Relaxed crystal structures

LiCrTiO4 (Pmc21), relaxed in r2SCAN+U:
{"group": "Pmc2_1", "cell": {"a": 2.943, "b": 4.971, "c": 9.545}, "sites": [["Li", "2a", 0, 0.6829, 0.46], ["Cr", "2a", 0, 0.7318, 0.1314], ["Ti", "2b", 0.5, 0.7784, 0.8489], ["O", "2a", 0, 0.4506, 0.2825], ["O", "2a", 0, 0.9473, 0.9562], ["O", "2b", 0.5, 0.0576, 0.7189], ["O", "2b", 0.5, 0.5427, 0.0294]]}
